Relaxed point defects in MgCdTe2 (R3m)

Each is one defect in a periodic cell, named by the atoms that it adds and removes. Nearby atoms may have rearranged, and its site needn't be the most stable one. Unless it was free, the lattice is the bulk crystal's, which may come from another functional.

Mg in place of one Te atom (Cd12Mg13Te23, charge +1, atomic moments summing to 0.4 μB), loosely relaxed in r2SCAN+rVV10:
48
Lattice="-9.1695 2.647 -7.4662 -2.2924 -9.2645 -7.4662 -11.4618 1.3235 7.4662" pbc="T T T"
Cd -11.076 -3.874 -11.051
Cd -8.75 -7.41 -10.932
Te -13.527 -5.226 -10.276
Mg -18.304 -5.34 -7.601
Mg -13.777 -5.278 -7.497
Mg -11.561 -1.302 -7.464
Mg -9.162 -5.261 -6.892
Te -6.853 -6.676 -6.599
Te -16.049 -6.611 -6.585
Te -11.487 -6.616 -6.596
Te -13.835 -2.652 -6.586
Te -9.205 -2.555 -6.583
Te -18.478 -2.724 -6.527
Te -11.477 1.316 -6.526
Mg -20.779 -3.989 -5.423
Cd -13.875 -2.611 -3.755
Cd -6.742 -6.699 -3.732
Cd -15.988 -6.62 -3.736
Cd -11.339 -6.538 -3.739
Cd -4.674 -2.692 -3.734
Cd -9.111 -2.403 -3.717
Cd -16.129 1.127 -3.745
Cd -11.363 1.354 -3.687
Cd -18.953 -3.212 -3.413
Te -9.112 -8.058 -2.896
Te -11.458 -3.841 -2.905
Te -16.204 -3.954 -2.821
Te -6.974 -4.028 -2.791
Te -2.296 -3.868 -2.774
Te -18.422 -0.337 -2.826
Te -13.712 0.025 -2.774
Te -4.511 -0.048 -2.757
Te -8.901 0.27 -2.822
Mg -16.116 -3.918 -0.057
Mg -11.472 -3.893 -0.149
Mg -18.34 -0.038 -0.066
Mg -9.158 0.001 -0.054
Mg -6.949 -4.005 -0.006
Mg -4.621 -0.095 0.016
Mg -13.75 0.005 0.016
Te -13.758 -5.31 0.792
Te -6.935 -1.385 0.889
Te -16.061 -1.31 0.898
Te -11.445 -1.311 0.865
Te -18.355 2.692 0.899
Cd -11.372 -1.357 3.713
Te -11.356 1.33 4.585
Mg -11.558 1.251 7.321

Cd in place of one Te atom (Cd13Mg12Te23, charge +4), relaxed in r2SCAN+rVV10:
48
Lattice="-9.1695 2.647 -7.4662 -2.2924 -9.2645 -7.4662 -11.4618 1.3235 7.4662" pbc="T T T"
Cd -11.442 -3.688 -11.326
Te -13.826 -5.24 -10.354
Te -9.091 -5.247 -10.389
Cd -11.452 -6.607 -9.938
Mg -14.39 -4.969 -7.672
Mg -8.517 -4.912 -7.725
Mg -18.315 -5.345 -7.351
Mg -4.554 -5.304 -7.37
Mg -11.517 -1.321 -7.437
Mg -6.871 -1.284 -7.37
Mg -9.235 2.611 -7.413
Mg -15.999 -1.295 -7.333
Te -18.334 -2.642 -6.669
Te -6.849 -6.676 -6.552
Te -11.502 1.302 -6.571
Te -16.062 -6.701 -6.486
Te -13.737 -2.648 -6.482
Te -9.205 -2.586 -6.549
Cd -18.034 -2.477 -3.943
Cd -6.617 1.203 -3.861
Cd -7.13 -6.387 -3.818
Cd -9.102 -2.982 -3.814
Cd -4.529 -2.613 -3.807
Cd -11.689 1.189 -3.824
Cd -15.999 -6.575 -3.686
Cd -13.845 -2.689 -3.674
Cd -16.132 1.273 -3.671
Cd -11.417 -6.593 -2.95
Te -9.153 -0.083 -2.89
Te -9.077 -8.006 -2.69
Te -16.1 -3.994 -2.682
Te -11.481 -3.86 -2.692
Te -6.77 -3.908 -2.663
Te -2.28 -3.865 -2.719
Te -13.853 -0.054 -2.716
Te -18.383 -0.043 -2.682
Te -4.484 -0.038 -2.718
Mg -9.206 -0.709 -0.208
Mg -13.823 -0.039 0.036
Mg -4.612 -0.048 0.029
Mg -11.497 -3.924 0.114
Te -13.745 -5.335 0.866
Te -16.094 -1.347 0.895
Te -18.369 2.681 0.867
Te -11.542 -1.293 0.978
Te -6.87 -1.307 0.986
Cd -11.399 -1.317 3.778
Te -11.479 1.306 4.74
